Orthorhombic Sr4RuGaO8 from first principles

The starting structure is a guess, made by putting other elements into another crystal's structure, and relaxing or resizing it with learned potentials.

How was it computed?
Structure relaxed by r2SCAN in our DFT code. Relaxed separately: PBEsol (our DFT code) and the machine-learned potential SevenNet-l3i5.

Computing times, on virtual CPUs of a shared AMD EPYC server
Method | k-points | One run
r2SCAN (our DFT code) | 5×5×4 | 2 min on 1 CPU
r2SCAN (VASP) | 5×5×4 | not given
PBEsol (our DFT code) | 5×5×4 | 82 s on 1 CPU
r2SCAN+SOC (VASP) | 5×5×4 | not given
r2SCAN+D3(BJ)-ATM (our DFT code) | 5×5×4 | 93 s on 6 CPUs
HSE06 (our DFT code) | 2×2×2 | 53 s on 1 CPU
HISS (our DFT code) | 2×2×2 | 67 s on 1 CPU
HSE06 (VASP) | 3×3×3 | not given
SevenNet-l3i5 | n/a | under 1 s on 1 CPU
One run is the wall time to compute the 14-atom cell from scratch, at fixed geometry with those k-points, plus any analysis of its bands, orbitals and charges, which differs between methods. Semilocal runs correct the energies, forces and stresses of HSE06 (our DFT code) and HISS (our DFT code) for a coarse k-mesh, and a single run's time leaves them out.

r2SCAN often misses the gap of magnetic compounds like this one. Bulk Sr4RuGaO8 was computed with parallel spins. At its relaxed geometry under PBEsol, the lower of two antiparallel starts ends about 40 meV per magnetic atom lower, so the moment, gap and stability given are not the ground state's.

Where are the atoms?
{"space_group": "Cmmm (No. 65)", "abc_angstrom": [5.528, 12.469, 5.527], "angles": [90, 90, 90], "sites": [["O", "4i", 0, 0.1575, 0], ["O", "4j", 0, 0.3403, 0.5], ["O", "8o", 0.2533, 0, 0.254], ["Ga", "2a", 0, 0, 0], ["Sr", "4i", 0, 0.3541, 0], ["Sr", "4j", 0, 0.1432, 0.5], ["Ru", "2c", 0, 0.5, 0.5]]}

Ga has 6 O at 1.96 to 1.98 Å; Ru has 6 O at 1.93 to 1.99 Å.

What does the calculation predict?
Method | Formation energy (eV/atom) | Bulk modulus (GPa) | Shear modulus (GPa)
r2SCAN | −2.537 | n/a | n/a
PBEsol | −2.356 | 128 | 69
SevenNet-l3i5 | −2.245 | 112 | 52

PBEsol+DMFT in the program w2dynamics has no result, as its self-consistent loop didn't settle.

What is known of its stability?
At 0 K, PBEsol finds no imaginary vibration at the zone centre.